Relaxed structures: P63/mmc MoSe2(0001) on R-3m Bi2Te2S(0001)

7 cells of MoSe2(0001) on 4 of Bi2Te2S(0001), with [1-540] along [1-210]; the film is strained by −2.7% and −2.7% in the plane and +1.7% along its normal. The learned potential PET-MAD placed the film on the substrate, for up to three pairs of terminations. DFT then relaxed up to 6 Å on each side of the interface, with the rest of the substrate held and the rest of the film rigid, and the same atoms of each slab alone.

The interface (24 Bi, 28 Mo, 12 S, 56 Se and 24 Te atoms), relaxed in r2SCAN+rVV10:
144
Lattice="8.5184 0 0 -4.2592 7.3771 0 0 0 69.12" pbc="T T F"
Te 0.006 0.003 7.415
Te 4.265 0.003 7.415
Te -2.124 3.692 7.415
Te 2.136 3.692 7.415
Bi 2.135 1.235 9.187
Bi 6.394 1.235 9.187
Bi 0.005 4.924 9.187
Bi 4.264 4.924 9.187
S 0.005 2.462 10.93
S 4.264 2.462 10.93
S -2.125 6.15 10.93
S 2.134 6.15 10.93
Bi 0 0 12.654
Bi 4.259 0 12.654
Bi -2.13 3.689 12.654
Bi 2.13 3.689 12.654
Te 2.13 1.23 14.431
Te 6.389 1.23 14.431
Te 0 4.918 14.431
Te 4.259 4.918 14.431
Te 0 2.459 17.61
Te 4.259 2.459 17.61
Te -2.13 6.148 17.61
Te 2.13 6.148 17.61
Bi 0 0 19.387
Bi 4.259 0 19.387
Bi -2.13 3.689 19.387
Bi 2.13 3.689 19.387
S 2.13 1.23 21.117
S 6.389 1.23 21.117
S 0 4.918 21.117
S 4.259 4.918 21.117
Bi 0 2.459 22.848
Bi 4.259 2.459 22.848
Bi -2.13 6.148 22.848
Bi 2.13 6.148 22.848
Te 0 0 24.625
Te 4.259 0 24.625
Te -2.13 3.689 24.625
Te 2.13 3.689 24.625
Te 2.13 1.23 27.804
Te 6.389 1.23 27.804
Te 0 4.918 27.804
Te 4.259 4.918 27.804
Bi 0 2.459 29.581
Bi 4.259 2.459 29.581
Bi -2.13 6.148 29.581
Bi 2.13 6.148 29.581
S 4.258 0.013 31.307
S 8.515 0 31.316
S 2.126 3.679 31.306
S 6.373 3.689 31.306
Bi 2.132 1.225 33.042
Bi 6.385 1.232 33.044
Bi -0.002 4.916 33.015
Bi 4.252 4.911 33.041
Te 0.003 2.481 34.802
Te 4.254 2.459 34.822
Te -2.133 6.127 34.8
Te 2.102 6.15 34.807
Se 5.043 0.64 38.331
Se 2.599 2.751 38.334
Se 5.652 3.808 38.33
Se 0.172 4.86 38.329
Se 3.225 5.912 38.346
Se -0.439 1.688 38.351
Se -2.263 6.977 38.353
Mo 6.863 0.289 40.032
Mo 1.387 1.349 40.036
Mo 4.43 2.401 40.018
Mo -1.045 3.454 40.023
Mo 1.997 4.508 40.023
Mo 5.043 5.561 40.032
Mo -0.436 6.616 40.025
Se 5.037 0.646 41.713
Se -0.44 1.698 41.72
Se 2.611 2.755 41.714
Se 5.65 3.8 41.712
Se 0.173 4.858 41.711
Se 3.216 5.909 41.718
Se -2.257 6.967 41.72
Se 6.862 0.292 44.98
Se 1.386 1.346 44.98
Se 4.428 2.4 44.98
Se -1.048 3.454 44.98
Se 1.994 4.508 44.98
Se 5.036 5.561 44.98
Se -0.44 6.615 44.98
Mo 5.036 0.643 46.669
Mo -0.44 1.697 46.669
Mo 2.602 2.751 46.669
Mo 5.644 3.805 46.669
Mo 0.168 4.859 46.669
Mo 3.21 5.913 46.669
Mo -2.266 6.967 46.669
Se 6.862 0.293 48.359
Se 1.386 1.347 48.359
Se 4.428 2.401 48.359
Se -1.048 3.455 48.359
Se 1.995 4.508 48.359
Se 5.037 5.562 48.359
Se -0.439 6.616 48.359
Se 5.034 0.649 51.664
Se -0.442 1.703 51.664
Se 2.6 2.757 51.664
Se 5.642 3.811 51.664
Se 0.166 4.865 51.664
Se 3.208 5.919 51.664
Se -2.268 6.972 51.664
Mo 6.86 0.298 53.352
Mo 1.384 1.352 53.352
Mo 4.426 2.406 53.352
Mo -1.05 3.46 53.352
Mo 1.992 4.513 53.352
Mo 5.034 5.567 53.352
Mo -0.442 6.621 53.352
Se 5.036 0.648 55.041
Se -0.441 1.702 55.041
Se 2.602 2.756 55.041
Se 5.644 3.81 55.041
Se 0.168 4.864 55.041
Se 3.21 5.918 55.041
Se -2.266 6.972 55.041
Se 6.864 0.299 58.337
Se 1.388 1.353 58.337
Se 4.43 2.407 58.337
Se -1.046 3.461 58.337
Se 1.997 4.515 58.337
Se 5.039 5.569 58.337
Se -0.437 6.622 58.337
Mo 5.039 0.651 60.015
Mo -0.437 1.705 60.015
Mo 2.605 2.759 60.015
Mo 5.647 3.812 60.015
Mo 0.171 4.866 60.015
Mo 3.213 5.92 60.015
Mo -2.263 6.974 60.015
Se 6.866 0.301 61.701
Se 1.39 1.355 61.701
Se 4.432 2.408 61.701
Se -1.044 3.462 61.701
Se 1.999 4.516 61.701
Se 5.041 5.57 61.701
Se -0.435 6.624 61.701

The strained slab of P63/mmc MoSe2(0001) alone (28 Mo and 56 Se atoms), relaxed in r2SCAN+rVV10:
84
Lattice="8.5184 0 0 -4.2592 7.3771 0 0 0 38.4" pbc="T T F"
Se 5.039 0.641 7.511
Se -0.437 1.695 7.511
Se 2.606 2.749 7.511
Se 5.648 3.803 7.511
Se 0.172 4.856 7.511
Se 3.214 5.91 7.511
Se -2.262 6.964 7.511
Mo 6.864 0.29 9.198
Mo 1.388 1.344 9.198
Mo 4.43 2.398 9.198
Mo -1.046 3.452 9.198
Mo 1.996 4.505 9.198
Mo 5.038 5.559 9.198
Mo -0.438 6.613 9.198
Se 5.04 0.641 10.887
Se -0.436 1.695 10.887
Se 2.606 2.749 10.887
Se 5.648 3.802 10.887
Se 0.172 4.856 10.887
Se 3.214 5.91 10.887
Se -2.262 6.964 10.887
Se 6.862 0.289 14.17
Se 1.386 1.343 14.17
Se 4.428 2.397 14.17
Se -1.048 3.451 14.17
Se 1.995 4.505 14.17
Se 5.037 5.559 14.17
Se -0.439 6.613 14.17
Mo 5.036 0.64 15.859
Mo -0.44 1.694 15.859
Mo 2.602 2.748 15.859
Mo 5.645 3.802 15.859
Mo 0.169 4.856 15.859
Mo 3.211 5.91 15.859
Mo -2.265 6.964 15.859
Se 6.863 0.29 17.548
Se 1.387 1.344 17.548
Se 4.429 2.398 17.548
Se -1.047 3.452 17.548
Se 1.995 4.506 17.548
Se 5.037 5.559 17.548
Se -0.439 6.613 17.548
Se 5.034 0.646 20.853
Se -0.442 1.7 20.853
Se 2.6 2.754 20.853
Se 5.643 3.808 20.853
Se 0.167 4.862 20.853
Se 3.209 5.916 20.853
Se -2.267 6.97 20.853
Mo 6.86 0.295 22.541
Mo 1.384 1.349 22.541
Mo 4.426 2.403 22.541
Mo -1.05 3.457 22.541
Mo 1.993 4.511 22.541
Mo 5.035 5.565 22.541
Mo -0.441 6.619 22.541
Se 5.036 0.645 24.23
Se -0.44 1.699 24.23
Se 2.602 2.753 24.23
Se 5.644 3.807 24.23
Se 0.168 4.861 24.23
Se 3.211 5.915 24.23
Se -2.265 6.969 24.23
Se 6.865 0.296 27.526
Se 1.389 1.35 27.526
Se 4.431 2.404 27.526
Se -1.045 3.458 27.526
Se 1.997 4.512 27.526
Se 5.039 5.566 27.526
Se -0.437 6.62 27.526
Mo 5.039 0.648 29.204
Mo -0.437 1.702 29.204
Mo 2.605 2.756 29.204
Mo 5.648 3.81 29.204
Mo 0.172 4.864 29.204
Mo 3.214 5.917 29.204
Mo -2.262 6.971 29.204
Se 6.867 0.298 30.89
Se 1.391 1.352 30.89
Se 4.433 2.405 30.89
Se -1.043 3.459 30.89
Se 1.999 4.513 30.89
Se 5.041 5.567 30.89
Se -0.435 6.621 30.89
